Relaxed surfaces of MgAuZn (Cmcm)

Miller indices refer to the conventional cell with roughly a = 4.3 Å, b = 9.5 Å, c = 5.3 Å. A slab's termination, or an adsorbate's site, needn't be the most stable one. Unless it was free, the lattice is the bulk crystal's, which may come from another functional.

A (130) slab (10 Au, 10 Mg and 10 Zn atoms), relaxed in r2SCAN+rVV10:
30
Lattice="5.1855 0 0 0 7.917 0 0 0 25.4982" pbc="T T F"
Au 1.296 4.597 7.366
Mg 1.296 1.882 7.506
Zn 2.652 6.777 7.749
Zn 5.127 6.777 7.749
Mg 3.889 3.944 7.957
Au 3.889 1.149 8.211
Au 1.296 0.088 9.69
Mg 1.296 5.263 10.014
Zn 2.603 2.309 10.251
Zn 5.176 2.309 10.251
Mg 3.889 7.361 10.561
Au 3.889 4.561 10.725
Au 1.296 3.49 12.231
Mg 1.296 0.698 12.439
Zn 0 5.727 12.749
Zn 2.593 5.727 12.749
Mg 3.889 2.839 13.06
Au 3.889 0.047 13.268
Au 1.296 6.893 14.774
Mg 1.296 4.093 14.937
Zn 0.01 1.228 15.247
Zn 2.583 1.228 15.247
Mg 3.889 6.191 15.484
Au 3.889 3.449 15.808
Au 1.296 2.388 17.287
Mg 1.296 7.51 17.542
Zn 0.059 4.677 17.749
Zn 2.534 4.677 17.749
Mg 3.889 1.655 17.992
Au 3.889 6.857 18.133

A (021) slab (16 Au, 16 Mg and 16 Zn atoms), relaxed in r2SCAN+rVV10:
48
Lattice="7.3187 0 0 -2.4599 8.1217 0 0 0 28.264" pbc="T T F"
Zn 0.402 0.119 7.436
Mg 1.456 2.69 7.978
Mg 0.222 6.673 7.987
Zn 2.925 7.535 8.603
Au 6.272 1.875 8.677
Au 5.019 5.977 8.681
Zn 4.272 3.508 8.797
Au 3.349 1.02 9.079
Au 2.125 5.064 9.079
Mg -0.458 4.293 9.958
Mg 0.826 0.248 10.165
Zn 2.477 2.952 10.688
Zn 1.282 7.045 10.687
Mg 5.216 1.573 11.241
Mg 3.974 5.643 11.249
Au 1.442 4.863 12.143
Au 2.721 0.823 12.221
Zn -0.63 6.463 12.434
Zn 0.596 2.39 12.457
Au 5.784 3.972 12.54
Au 4.537 8.023 12.605
Mg 2.036 7.237 13.539
Mg 3.261 3.229 13.558
Zn 6.031 1.85 14.123
Zn 4.857 5.881 14.141
Mg 1.534 0.494 14.725
Mg 0.309 4.502 14.706
Au 5.104 3.759 15.724
Au 3.891 7.83 15.659
Zn 4.2 1.268 15.83
Zn 2.974 5.341 15.807
Au 0.849 6.908 16.043
Au 2.127 2.868 16.121
Mg -0.404 2.088 17.015
Mg -1.646 6.158 17.023
Zn 2.288 0.686 17.577
Zn 1.093 4.78 17.576
Mg 2.744 7.483 18.099
Mg 4.027 3.438 18.306
Au 1.445 2.667 19.185
Au 0.22 6.711 19.185
Zn -0.703 4.223 19.467
Au 5.87 1.754 19.583
Au 4.616 5.856 19.587
Zn 0.645 0.196 19.661
Mg 3.348 1.058 20.277
Mg 2.113 5.041 20.286
Zn 3.167 7.612 20.828

A (010) slab (6 Au, 6 Mg and 6 Zn atoms), relaxed in r2SCAN+rVV10 with the first 6 atoms held:
18
Lattice="4.243 0 0 0 5.1855 0 0 0 27.5508" pbc="T T F"
Zn 2.122 0 11.869
Zn 2.122 2.593 11.869
Au 0 3.889 12.764
Mg 0 1.296 13.855
Mg 2.122 3.889 14.591
Au 2.122 1.296 15.682
Zn 0 0.076 7.361
Zn 0 2.516 7.361
Au 2.122 3.889 8.038
Mg 2.122 1.296 9.076
Mg 0 3.889 9.93
Au 0 1.296 10.925
Zn 0 2.619 16.462
Zn 0 5.159 16.462
Au 2.122 3.889 17.507
Mg 2.122 1.296 18.506
Mg 0 3.889 19.212
Au 0 1.296 20.136

A (131) slab (20 Au, 20 Mg and 20 Zn atoms), relaxed in r2SCAN+rVV10:
60
Lattice="7.3187 0 0 2.4303 12.477 0 0 0 25.6657" pbc="T T F"
Zn 4.115 10.903 7.562
Mg 3.453 8.077 8.085
Mg 5.839 1.745 8.166
Zn 6.107 9.577 8.162
Au 0.998 0.778 8.337
Zn 1.05 3.403 8.271
Au 1.485 5.943 8.326
Au 6.316 12.206 8.298
Au 5.935 6.971 8.433
Mg 8.876 11.173 8.575
Mg 4.067 5.008 8.711
Zn 8.063 8.268 9.197
Zn 3.089 2.014 9.268
Mg 6.983 5.219 10.292
Au 5.181 3.137 10.418
Au 2.764 9.393 10.439
Mg 4.55 11.527 10.388
Zn 4.844 0.494 10.62
Zn 2.413 6.763 10.642
Au 7.065 10.304 10.63
Au 2.195 4.081 10.693
Mg 0.422 1.97 10.844
Mg 5.287 8.216 10.84
Zn 9.164 11.527 11.684
Zn 4.272 5.278 11.766
Mg 8.214 8.64 12.529
Mg 3.344 2.395 12.562
Au 6.415 6.486 12.707
Au 1.524 0.258 12.764
Zn 6.168 3.861 12.8
Au 5.869 1.233 12.902
Zn 3.656 10.107 12.866
Au 3.409 7.482 12.959
Mg 1.61 5.328 13.136
Mg 6.48 11.573 13.104
Zn 5.552 8.69 13.9
Zn 0.66 2.44 13.982
Mg 4.537 5.752 14.825
Mg 9.402 11.998 14.822
Zn 2.549 0.997 15.046
Au 2.759 3.664 15.036
Zn 7.411 7.205 15.023
Au 7.629 9.887 14.973
Au 7.06 4.575 15.227
Au 4.643 10.831 15.248
Mg 5.274 2.441 15.278
Mg 2.841 8.749 15.374
Zn 6.735 11.953 16.397
Zn 1.761 5.7 16.469
Mg 5.757 8.96 16.954
Mg 0.948 2.794 17.091
Au 3.889 6.996 17.232
Au 6.396 0.713 17.329
Au 8.339 8.025 17.339
Au 3.508 1.762 17.368
Zn 8.774 10.565 17.395
Zn 3.717 4.391 17.504
Mg 3.985 12.223 17.499
Mg 6.371 5.891 17.581
Zn 5.709 3.065 18.104
